Relaxed point defects in Sr2Ga2O5 (Pbca)

Each is one defect in a periodic cell, named by the atoms that it adds and removes. Nearby atoms may have rearranged, and its site needn't be the most stable one. Unless it was free, the lattice is the bulk crystal's, which may come from another functional.

One interstitial N atom (Ga16NO40Sr16, charge -2, atomic moments summing to 0.7 μB), loosely relaxed in r2SCAN:
73
Lattice="-9.6462 0 0 0 0 -9.9826 0 -10.7084 0" pbc="T T T"
Sr -9.638 -8.112 -9.979
Sr -4.759 -8.086 -9.963
Sr -9.496 -2.391 -9.958
O -2.382 -1.92 -9.905
O -2.362 -7.247 -9.785
Ga -2.24 -5.418 -9.663
Ga -2.424 -0.094 -9.513
O -0.706 -10.265 -8.982
O -5.704 -9.998 -8.883
O -3.764 -4.69 -8.809
O -0.782 -4.726 -8.707
O -7.861 -0.88 -8.688
O -7.555 -5.903 -8.593
N -3.311 -10.21 -7.955
Ga -9.186 -5.646 -7.669
Sr -7.142 -8.34 -7.6
Ga -9.556 -0.475 -7.552
O -4.798 -7.382 -7.519
Sr -7.222 -3.002 -7.531
Sr -2.355 -2.921 -7.461
O -9.617 -2.338 -7.458
O -4.884 -2.084 -7.465
Ga -4.951 -0.243 -7.527
Sr -2.26 -8.074 -7.361
O -9.584 -7.411 -7.394
Ga -4.392 -5.618 -7.292
O -8.694 -10.045 -6.365
O -2.741 -5.8 -6.38
O -5.598 -4.642 -6.274
O -1.667 -0.77 -6.264
O -8.57 -4.749 -6.131
O -5.749 -10.232 -5.981
Ga -7.015 -5.44 -5.316
Ga -7.372 -0.064 -5.269
O -7.084 -7.266 -5.183
Sr -4.752 -8.211 -5.017
Sr -0.052 -2.662 -5.002
Sr -4.818 -2.475 -4.963
O -7.295 -1.886 -5.015
O -2.284 -8.795 -4.856
Sr -9.481 -8.025 -4.941
O -2.472 -3.406 -4.79
Ga -2.153 -10.638 -4.714
Ga -2.525 -5.236 -4.641
O -7.781 -9.824 -3.755
O -0.987 -5.967 -3.828
O -3.951 -6.038 -3.702
O -3.688 -0.574 -3.726
O -6.779 -4.795 -3.603
O -0.832 -0.631 -3.561
Ga -9.233 -10.312 -2.653
Ga -5.152 -5.048 -2.683
O -4.885 -8.658 -2.6
Sr -7.207 -7.714 -2.519
O -9.572 -3.286 -2.534
Sr -7.204 -2.443 -2.507
O -0.161 -8.587 -2.401
Sr -2.451 -7.722 -2.44
O -4.704 -3.288 -2.442
Sr -2.334 -2.418 -2.425
Ga -0.362 -5.043 -2.3
Ga -4.447 -10.406 -2.223
O -2.026 -4.857 -1.425
O -8.758 -6.004 -1.324
O -5.712 -0.71 -1.326
O -8.49 -0.619 -1.346
O -5.774 -5.991 -1.172
O -3.025 -9.929 -1.064
O -7.368 -8.729 -0.321
Ga -7.324 -5.289 -0.331
O -7.185 -3.469 -0.176
Ga -7.096 -10.6 -0.124
Sr -4.79 -2.709 -0.004

One interstitial N atom (Ga16NO40Sr16, atomic moments summing to 0.8 μB), loosely relaxed in r2SCAN:
73
Lattice="-9.6462 0 0 0 0 -9.9826 0 -10.7084 0" pbc="T T T"
Sr -4.732 -8.395 -9.909
Sr -9.628 -8.048 -9.907
Sr -4.889 -2.741 -9.948
O -2.48 -1.924 -9.876
O -2.343 -7.288 -9.744
Ga -2.323 -5.454 -9.643
Ga -2.542 -0.114 -9.631
O -1.023 -10.102 -8.795
O -7.84 -6.103 -8.666
O -3.761 -4.649 -8.732
O -0.896 -4.711 -8.624
O -6.736 -0.681 -8.643
O -3.875 -10.167 -8.462
O -4.932 -7.481 -7.6
Ga -9.363 -5.695 -7.614
O -9.57 -2.086 -7.63
Ga -5.208 -0.366 -7.578
Sr -7.288 -8.282 -7.499
Sr -7.254 -2.942 -7.525
Sr -2.409 -8.313 -7.39
Ga -4.471 -5.718 -7.377
Sr -2.408 -2.951 -7.429
O -0.116 -7.444 -7.28
O -4.763 -2.119 -7.347
Ga -0.369 -0.342 -7.321
O -8.803 -10.04 -6.36
O -5.728 -4.739 -6.434
O -2.909 -6.061 -6.35
O -8.664 -4.709 -6.19
O -1.874 -0.723 -6.244
O -5.879 -10.085 -6.134
Ga -7.126 -5.419 -5.38
Ga -7.434 -0.053 -5.303
O -7.213 -7.227 -5.083
O -7.322 -1.868 -5.12
Sr -4.797 -8.059 -5.034
Sr -0.064 -2.695 -5.029
Sr -4.908 -2.638 -4.967
Sr -9.642 -8.023 -4.881
O -2.484 -3.476 -4.872
O -2.392 -8.827 -4.81
Ga -2.571 -5.302 -4.717
Ga -2.264 -10.645 -4.622
O -1.066 -6 -3.825
O -6.779 -4.52 -3.815
O -3.801 -0.655 -3.793
O -7.818 -10.014 -3.657
O -4.01 -5.984 -3.719
O -0.905 -0.681 -3.556
Ga -5.245 -4.943 -2.848
Ga -9.348 -10.38 -2.595
O -4.962 -8.657 -2.63
O -9.584 -3.3 -2.629
Sr -7.281 -7.841 -2.516
Sr -2.423 -2.474 -2.468
Sr -7.267 -2.398 -2.534
Ga -4.483 -10.404 -2.352
Sr -2.546 -7.656 -2.355
Ga -0.387 -5.052 -2.362
O -4.765 -3.237 -2.413
O -0.173 -8.639 -2.309
O -8.774 -6.028 -1.425
O -5.721 -0.651 -1.352
N -5.872 -5.832 -1.279
O -1.93 -4.737 -1.323
O -3.014 -9.991 -1.227
O -8.652 -0.66 -1.157
O -4.754 -6.155 -0.657
Ga -7.136 -10.673 -0.307
Ga -7.478 -5.302 -0.284
O -7.218 -8.846 -0.118
O -7.33 -3.481 -0.099
Sr -0.086 -2.698 -0.046

One interstitial N atom (Ga16NO40Sr16, charge +2, atomic moments summing to 0.7 μB), loosely relaxed in r2SCAN:
73
Lattice="-9.6462 0 0 0 0 -9.9826 0 -10.7084 0" pbc="T T T"
Sr -9.557 -8.235 -9.944
Sr -4.813 -7.942 -9.95
Sr -4.799 -2.721 -9.919
Sr -9.561 -2.309 -9.916
O -2.326 -7.287 -9.794
O -2.419 -1.884 -9.84
Ga -2.524 -0.058 -9.66
Ga -2.226 -5.449 -9.638
N -7.677 -10.317 -8.886
O -7.049 -0.643 -8.941
O -0.996 -10.135 -8.77
O -3.766 -4.748 -8.785
O -3.954 -10.027 -8.682
O -0.777 -4.658 -8.705
O -7.604 -6.075 -8.614
Ga -9.226 -5.688 -7.723
Sr -2.401 -8.215 -7.452
O -4.845 -7.433 -7.477
Sr -7.188 -8.227 -7.408
O -0.049 -7.436 -7.43
Sr -2.341 -3.086 -7.411
Sr -7.179 -2.947 -7.417
O -4.733 -2.059 -7.361
O -9.641 -2.021 -7.364
Ga -4.389 -5.671 -7.273
Ga -4.438 -0.283 -7.203
Ga -0.478 -0.273 -7.188
O -2.383 -0.376 -6.495
O -2.751 -5.877 -6.345
O -5.628 -4.668 -6.315
O -8.819 -10.068 -6.184
O -8.564 -4.755 -6.21
O -5.757 -10.151 -6.145
Ga -7.029 -5.438 -5.347
Ga -7.327 -0.089 -5.249
O -7.184 -7.259 -5.141
Sr -0.039 -7.827 -5.013
O -7.26 -1.905 -5.016
Sr -4.812 -8.143 -4.89
Sr -9.608 -2.908 -4.896
Sr -4.836 -2.662 -4.869
O -2.386 -8.74 -4.778
O -2.442 -3.421 -4.804
Ga -2.306 -10.569 -4.687
Ga -2.544 -5.255 -4.622
O -0.848 -0.67 -3.865
O -0.96 -5.867 -3.789
O -3.765 -0.626 -3.835
O -3.963 -6.065 -3.65
O -6.778 -4.835 -3.61
O -7.571 -9.99 -3.541
Ga -9.391 -10.34 -2.833
Sr -7.358 -7.388 -2.639
Ga -5.139 -5.063 -2.623
O -0.071 -8.574 -2.491
O -5.187 -8.825 -2.441
Sr -2.362 -7.635 -2.374
O -4.714 -3.32 -2.376
O -9.597 -3.242 -2.413
Sr -7.21 -2.58 -2.447
Sr -2.369 -2.439 -2.423
Ga -4.275 -10.43 -2.31
Ga -0.413 -4.996 -2.195
Ga -6.934 -10.255 -1.641
O -5.579 -0.778 -1.5
O -8.558 -0.563 -1.459
O -2.735 -10.02 -1.364
O -2.099 -4.869 -1.398
O -8.817 -5.977 -1.239
O -5.86 -5.957 -1.14
O -7.138 -8.968 -0.318
Ga -7.379 -5.247 -0.244
O -7.262 -3.427 -0.004

One interstitial N atom (Ga16NO40Sr16, charge +4, atomic moments summing to 0.8 μB), loosely relaxed in r2SCAN:
73
Lattice="-9.6462 0 0 0 0 -9.9826 0 -10.7084 0" pbc="T T T"
Sr -9.592 -2.467 -9.98
O -2.456 -1.878 -9.932
O -2.331 -7.258 -9.742
Ga -2.226 -5.448 -9.586
Ga -2.563 -0.085 -9.577
N -6.675 -6.165 -9.089
O -0.989 -10.198 -8.712
O -3.73 -4.682 -8.68
O -0.814 -4.682 -8.599
O -3.927 -9.963 -8.487
O -7.477 -5.278 -8.542
O -6.907 -0.474 -8.518
O -5.734 -6.685 -8.205
Ga -5.204 -0.357 -7.734
Ga -9.265 -5.644 -7.615
O -4.764 -2.125 -7.613
Sr -7.334 -8.67 -7.535
O -9.496 -7.431 -7.534
Sr -7.193 -2.892 -7.471
Sr -2.338 -2.876 -7.542
O -9.522 -2.143 -7.513
Sr -2.195 -8.392 -7.398
Ga -4.533 -5.428 -7.212
Ga -0.374 -0.419 -7.202
O -3.26 -6.421 -6.327
O -8.854 -10.096 -6.191
O -1.972 -0.743 -6.227
O -5.782 -10.235 -6.125
O -8.592 -4.837 -6.069
O -5.594 -4.639 -5.877
Ga -7.382 -0.141 -5.299
O -7.064 -7.364 -5.172
Ga -7.112 -5.552 -5.203
Sr -4.636 -2.177 -5.165
O -7.232 -1.969 -5.163
O -2.504 -3.622 -5.046
Sr -0.009 -2.878 -4.971
Sr -4.729 -8.305 -4.919
Sr -9.521 -7.923 -4.946
O -2.224 -8.823 -4.84
Ga -2.622 -5.429 -4.831
Ga -2.088 -10.627 -4.585
O -1.094 -6.005 -3.916
O -3.644 -0.516 -3.678
O -7.532 -10.224 -3.568
O -3.927 -6.115 -3.642
O -0.753 -0.792 -3.572
Ga -5.048 -4.799 -3.276
O -6.862 -5.186 -3.233
Ga -9.208 -10.394 -2.688
O -4.774 -3.14 -2.732
Sr -7.069 -1.963 -2.654
O -4.862 -8.608 -2.522
O -0.019 -8.646 -2.52
Sr -7.21 -7.832 -2.467
Sr -2.373 -7.793 -2.48
O -9.251 -3.602 -2.489
Sr -2.374 -2.415 -2.448
Ga -0.619 -5.165 -2.33
Ga -4.344 -10.345 -2.204
Ga -7.775 -4.698 -1.503
O -8.955 -6.112 -1.371
O -2.1 -4.696 -1.315
O -2.84 -9.885 -1.167
O -5.544 -0.604 -1.172
O -8.594 -0.517 -1.132
O -7.226 -3.284 -0.529
Ga -7.052 -10.595 -0.275
O -6.224 -5.959 -0.332
O -7.139 -8.768 -0.11
Sr -0.013 -8.273 -0.073
Sr -4.635 -8.152 -0.073
Sr -4.817 -2.913 -0.1
